Relaxed surfaces of Ru2LaCa2O7 (Cmc21)

Miller indices refer to the conventional cell with roughly a = 19.8 Å, b = 5.4 Å, c = 5.6 Å. A slab's termination, or an adsorbate's site, needn't be the most stable one. Unless it was free, the lattice is the bulk crystal's, which may come from another functional.

A (100) slab with H added as an adsorbate (4 Ca, 1 H, 2 La, 14 O and 4 Ru atoms, net moment 1 μB), relaxed in RPBE with the first 14 atoms held:
25
Lattice="5.536 0 0 0 5.6921 0 0 0 23.7411" pbc="T T F"
O 1.798 0.206 6.597
O 3.738 3.052 6.597
Ca 1.541 2.485 6.873
Ca 3.995 5.331 6.873
O 5.193 1.101 8.243
O 0.343 3.947 8.243
Ru 1.347 0 8.53
Ru 4.189 2.846 8.53
O 2.461 1.715 8.952
O 3.075 4.562 8.952
La 4.093 0.338 10.62
O 4.631 2.717 10.622
La 1.443 3.185 10.62
O 0.905 5.563 10.622
O 3.073 4.534 12.237
O 2.486 1.681 12.271
Ru 4.2 2.818 12.685
Ru 1.369 5.675 12.723
O 0.315 3.98 13.079
O 5.272 1.171 13.245
Ca 1.532 2.423 14.282
Ca 4.044 5.271 14.273
O 1.9 0.187 14.665
O 3.755 3.015 14.868
H 4.264 2.34 15.343

A (100) slab with OH added as an adsorbate (4 Ca, 1 H, 2 La, 15 O and 4 Ru atoms, net moment 1 μB), relaxed in RPBE with the first 14 atoms held:
26
Lattice="5.536 0 0 0 5.6921 0 0 0 23.7411" pbc="T T F"
O 1.798 0.206 6.597
O 3.738 3.052 6.597
Ca 1.541 2.485 6.873
Ca 3.995 5.331 6.873
O 5.193 1.101 8.243
O 0.343 3.947 8.243
Ru 1.347 0 8.53
Ru 4.189 2.846 8.53
O 2.461 1.715 8.952
O 3.075 4.562 8.952
La 4.093 0.338 10.62
O 4.631 2.717 10.622
La 1.443 3.185 10.62
O 0.905 5.563 10.622
O 3.029 4.518 12.139
O 2.504 1.68 12.177
Ru 4.118 2.876 12.72
Ru 1.412 5.68 12.676
O 5.215 1.111 12.988
O 0.313 3.949 13.082
O 1.997 0.15 14.444
O 3.55 3.109 14.489
Ca 1.232 2.335 14.626
Ca 4.271 5.462 14.63
O 5.381 1.167 16.107
H 4.877 1.604 16.808

A (100) slab (4 Ca, 2 La, 14 O and 4 Ru atoms), relaxed in RPBE with the first 14 atoms held:
24
Lattice="5.536 0 0 0 5.6921 0 0 0 23.7411" pbc="T T F"
O 1.798 0.206 6.597
O 3.738 3.052 6.597
Ca 1.541 2.485 6.873
Ca 3.995 5.331 6.873
O 5.193 1.101 8.243
O 0.343 3.947 8.243
Ru 1.347 0 8.53
Ru 4.189 2.846 8.53
O 2.461 1.715 8.952
O 3.075 4.562 8.952
La 4.093 0.338 10.62
O 4.631 2.717 10.622
La 1.443 3.185 10.62
O 0.905 5.563 10.622
O 2.46 1.715 12.288
O 3.077 4.561 12.288
Ru 4.186 2.846 12.709
Ru 1.349 5.691 12.709
O 5.193 1.1 12.998
O 0.344 3.945 12.995
Ca 1.537 2.481 14.365
Ca 3.996 5.33 14.366
O 1.801 0.203 14.643
O 3.735 3.049 14.64
